Relaxed surfaces of NbTi3C4 (R-3m)

Miller indices refer to the conventional cell with roughly a = 3.1 Å, c = 30.3 Å. A slab's termination, or an adsorbate's site, needn't be the most stable one. Unless it was free, the lattice is the bulk crystal's, which may come from another functional.

A (01-18) slab (16 C, 4 Nb and 12 Ti atoms), relaxed in RPBE:
32
Lattice="3.1139 0 0 0 12.4282 0 0 0 21.4302" pbc="T T F"
C 0 3.041 7.343
C 0 6.211 7.362
C 0 9.286 7.41
C 0 12.36 7.399
Ti 1.557 1.464 7.506
Nb 1.557 4.646 7.497
Ti 1.557 7.765 7.522
Ti 1.557 10.824 7.535
C 1.557 1.471 9.58
Nb 0 3.049 9.632
C 1.557 4.659 9.583
Ti 0 6.218 9.647
C 1.557 7.732 9.611
Ti 0 9.278 9.64
C 1.557 10.817 9.624
Ti 0 12.35 9.641
Nb 1.557 1.522 11.798
Ti 1.557 4.65 11.79
C 0 6.182 11.806
Ti 1.557 7.721 11.79
C 0 9.267 11.819
Ti 1.557 10.781 11.783
C 0 12.34 11.847
C 0 3.1 11.85
Ti 0 3.107 13.925
Ti 0 6.176 13.896
Ti 0 9.234 13.909
Nb 0 12.353 13.933
C 1.557 4.639 14.031
C 1.557 7.714 14.02
C 1.557 1.53 14.087
C 1.557 10.789 14.068

A (01-18) slab with CO added as an adsorbate (33 C, 8 Nb, 1 O and 24 Ti atoms), relaxed in RPBE with the first 32 atoms held:
66
Lattice="6.2279 0 0 0 12.4282 0 0 0 21.4302" pbc="T T F"
C 0 3.041 6.093
C 3.114 3.041 6.093
C 0 6.211 6.112
C 3.114 6.211 6.112
C 0 12.36 6.149
C 3.114 12.36 6.149
Nb 1.557 4.646 6.247
Nb 4.671 4.646 6.247
C 0 9.286 6.16
C 3.114 9.286 6.16
Ti 1.557 1.464 6.256
Ti 4.671 1.464 6.256
Ti 1.557 7.765 6.272
Ti 4.671 7.765 6.272
Ti 1.557 10.824 6.285
Ti 4.671 10.824 6.285
C 1.557 1.471 8.33
C 4.671 1.471 8.33
C 1.557 4.659 8.333
C 4.671 4.659 8.333
Nb 0 3.049 8.382
Nb 3.114 3.049 8.382
Ti 0 6.218 8.397
Ti 3.114 6.218 8.397
C 1.557 7.732 8.361
C 4.671 7.732 8.361
Ti 0 9.278 8.39
Ti 3.114 9.278 8.39
C 1.557 10.817 8.374
C 4.671 10.817 8.374
Ti 0 12.35 8.391
Ti 3.114 12.35 8.391
Nb 1.557 1.521 10.542
Nb 4.671 1.522 10.541
Ti 1.557 4.641 10.543
Ti 4.671 4.628 10.515
Ti 1.557 7.719 10.498
Ti 4.671 7.72 10.546
Ti 1.557 10.786 10.536
Ti 4.671 10.802 10.517
C 0 3.097 10.6
C 3.114 3.097 10.6
C 0.007 6.185 10.575
C 3.107 6.185 10.575
C 0.007 9.263 10.587
C 3.107 9.263 10.587
C 0 12.342 10.595
C 3.114 12.342 10.595
Ti 3.177 6.098 12.635
Ti 6.165 6.098 12.635
Ti 3.181 9.306 12.647
Ti 6.161 9.306 12.647
Ti 0.008 3.083 12.671
Ti 3.106 3.082 12.671
Nb 0.006 12.377 12.678
Nb 3.108 12.377 12.678
C 1.557 1.533 12.831
C 4.671 1.531 12.848
C 1.557 4.608 12.772
C 4.671 4.638 12.778
C 4.671 7.715 12.753
C 1.557 10.814 12.813
C 4.671 10.785 12.81
C 1.558 7.709 13.043
C 1.558 7.695 14.369
O 1.558 7.682 15.557
